SrAl2C2 (P-3m1)

The starting structure is a guess, made by putting other elements into another crystal's structure, and relaxing or resizing it with learned potentials.

VASP relaxed the cell in r2SCAN, with PBE PAW potentials (C, Al, Sr_sv), a 520 eV cutoff, Gaussian smearing of 0.1 eV. That geometry also served for the hybrid HSE06 (VASP).

Computing times, on virtual CPUs of a shared Intel Xeon server
Method | k-points | One run
r2SCAN (VASP) | 12×12×5 | not given
r2SCAN+D3(BJ) (GPAW) | 12×12×5 | 2.6 min on 2 CPUs
HSE06 (VASP) | 12×12×6 | not given
MN12-SX (VASP) | 7×7×3 | not given
RPA@r2SCAN (VASP) | n/a | not given
One run is the wall time to compute the 5-atom cell from scratch, at fixed geometry with those k-points, plus any analysis of its bands, orbitals and charges, which differs between methods. HSE06 (VASP) takes its exact exchange from every second k-point along each axis. The RPA's time for a cell covers about twenty starts of its program, on the primitive cell and several k-meshes, which count as one run.

The formation energy's elemental references include diamond-cubic C. A mobility here is the drift mobility that phonons alone allow, with no impurities, defects or alloy disorder; a Hall mobility can be 0.6 to 2 times that. It is from the Boltzmann equation at the r2SCAN geometry, with bands fitted to a separate HSE06 run and spin–orbit coupling added. The phonons and couplings are PBEsol's, as the program for them takes no meta-GGA. The phonons are adjusted to match the speeds of sound and zone-centre vibrations of r2SCAN (VASP), and PBEsol's permittivity is lowered by a rule tuned to measured ones. In tests with r2SCAN the mobility was 0.7 to 1.2 times the highest measured one for the purest crystals (Si, Ge, GaAs and InP). Across 33 crystals this ratio was typically 1.3, as it was with PBEsol, and between 0.8 and 5 in four cases out of five. A change of under about 10% can be numerical.

The crystal is trigonal (P-3m1). Its primitive cell in POSCAR format:
SrAl2C2
1.0
3.5185 0 0
-1.7593 3.0471 0
0 0 6.5872
C Al Sr
2 2 1
Direct
0.3333 0.6667 0.6983
0.6667 0.3333 0.3017
0.3333 0.6667 0.3736
0.6667 0.3333 0.6264
0 0 0

Property | r2SCAN | HSE06
Band gap (eV) | 0.68 | 1.12
Formation energy (eV/atom) | −0.281 | n/a
Volume per atom (Å³) | 14.12 | n/a
Electron mobility at 300 K (mean over directions), in cm²/(V s) | 181 | n/a

In r2SCAN the gap is indirect; the valence edge is mainly C p. Local-orbital PBEsol in the program PySCF disagrees on the band gap, giving 0.29 eV. The machine-learned potential PET-OMAD-S disagrees on the formation energy, giving −0.123 eV/atom.

At 0 K, r2SCAN finds no imaginary vibration at the zone centre. The RPA's numerical error is about 5 meV per atom in a crystal with a clear gap and 15 in one without, or at times three times that, so it doesn't resolve smaller differences. In RPA@r2SCAN (VASP), at the r2SCAN geometry, this crystal's formation energy from the elements is −0.291 eV/atom.